Relaxed structures: Al0.25Ga0.75As0.4375Sb0.5625/AlAs0.125Sb0.875 on InAs(001)

Each layer is strained to the substrate's lattice, and an alloy is one quasirandom cell.

Bulk Al0.25Ga0.75As0.4375Sb0.5625, strained in its (001) plane (4 Al, 7 As, 12 Ga and 9 Sb atoms), relaxed in r2SCAN+rVV10:
32
Lattice="8.6069 0 0 0 8.6069 0 0 0 11.5137" pbc="T T T"
Ga 4.405 4.315 0.648
Ga 4.322 8.602 0.725
Ga 8.48 4.298 0.793
Ga 8.599 0.011 0.869
As 2.192 0.019 2.12
As 6.421 0.007 2.133
Sb 2.178 4.304 2.139
As 6.401 4.295 2.143
Ga 6.43 6.466 3.429
Al 6.349 2.136 3.487
Ga 2.167 6.585 3.516
Al 2.267 2.027 3.587
As 4.341 2.093 4.962
Sb 8.58 2.12 4.988
Sb 4.33 6.482 4.987
Sb 8.572 6.489 4.991
Al 4.309 4.175 6.327
Ga 4.407 0.079 6.453
Ga 8.605 4.301 6.485
Ga 8.481 0.007 6.577
Sb 2.189 0.015 7.939
As 6.393 0.024 7.948
Sb 2.206 4.29 7.942
Sb 6.406 4.294 7.942
Ga 6.358 2.053 9.388
Ga 6.338 6.57 9.362
Al 2.279 2.148 9.504
Ga 2.281 6.463 9.452
Sb 8.575 2.126 10.842
As 4.341 6.486 10.848
Sb 8.583 6.484 10.829
As 4.353 2.127 10.865

A superlattice of the two layers (30 Al, 15 As, 18 Ga and 33 Sb atoms), relaxed in r2SCAN:
96
Lattice="8.6069 0 0 0 8.6069 0 0 0 35.6177" pbc="T T T"
Ga 4.351 4.213 0.602
Ga 4.311 0.082 0.694
Ga 8.538 4.271 0.704
Ga 8.601 0.045 0.792
As 6.417 4.262 2.042
As 6.43 0.039 2.085
As 2.18 0.052 2.091
Sb 2.173 4.277 2.141
Ga 6.433 6.456 3.35
Al 6.369 2.147 3.46
Ga 2.17 6.595 3.471
Al 2.255 2.024 3.598
As 4.352 2.097 4.94
Sb 4.341 6.481 4.937
Sb 8.569 6.49 4.947
Sb 8.575 2.12 4.994
Al 4.313 4.181 6.307
Ga 4.415 0.073 6.429
Ga -0.001 4.311 6.469
Ga 8.481 8.603 6.567
Sb 2.196 0.01 7.933
As 6.394 0.019 7.938
Sb 2.209 4.295 7.932
Sb 6.407 4.299 7.93
Ga 6.361 2.051 9.38
Ga 6.341 6.57 9.359
Al 2.278 2.151 9.503
Ga 2.283 6.461 9.462
Sb 8.575 6.484 10.844
As 4.359 2.127 10.867
Sb 8.569 2.123 10.853
As 4.351 6.484 10.852
Ga 4.418 4.316 12.177
Ga 4.322 8.598 12.247
Ga 8.456 4.295 12.327
Ga 8.596 0.008 12.409
Sb 2.179 4.298 13.628
As 2.201 0.008 13.653
As 6.409 0.003 13.68
As 6.393 4.298 13.726
Ga 2.172 6.55 15.03
Ga 6.426 6.488 15.032
Al 2.278 2.046 15.087
Al 6.331 2.113 15.064
Sb 0.007 2.106 16.497
As 4.298 2.098 16.538
Sb 0.009 6.495 16.564
Sb 4.288 6.483 16.576
Al 4.291 4.174 17.923
Al 0.008 4.264 18.027
Al 4.224 0.105 18.056
Al 0.097 0.04 18.159
As 2.198 0.055 19.547
Sb 2.189 4.265 19.539
Sb 6.414 4.251 19.526
Sb 6.426 0.045 19.568
Al 2.187 6.565 20.931
Al 6.426 6.446 21.024
Al 2.249 2.059 21.07
Al 6.343 2.153 21.168
Sb 0.024 6.468 22.508
Sb 0.016 2.14 22.563
As 4.274 2.136 22.571
Sb 4.281 6.465 22.565
Al 4.3 0.101 24.029
Al 4.283 4.197 24.013
Al 0.014 4.313 24.085
Al 8.605 8.598 24.103
Sb 2.168 0.012 25.622
Sb 6.434 0.013 25.623
Sb 2.168 4.292 25.622
Sb 6.435 4.292 25.624
Al 6.456 2.137 27.211
Al 2.149 2.154 27.184
Al 2.165 6.454 27.168
Al 6.438 6.472 27.194
Sb 0.019 2.136 28.753
Sb 4.284 2.136 28.756
Sb 0.017 6.475 28.756
Sb 4.283 6.477 28.755
Al 4.189 0 30.349
Al 0.005 4.291 30.293
Al 4.298 4.31 30.275
Al 0.117 0.02 30.365
As 2.167 0.024 31.832
Sb 6.444 0.022 31.783
Sb 2.164 4.294 31.845
Sb 6.442 4.285 31.84
Al 2.259 2.053 33.336
Al 6.47 6.487 33.322
Al 2.146 6.571 33.262
Al 6.336 2.12 33.4
Sb 0.002 2.123 34.8
As 4.291 2.112 34.818
Sb 4.298 6.486 34.816
Sb 0.012 6.494 34.871
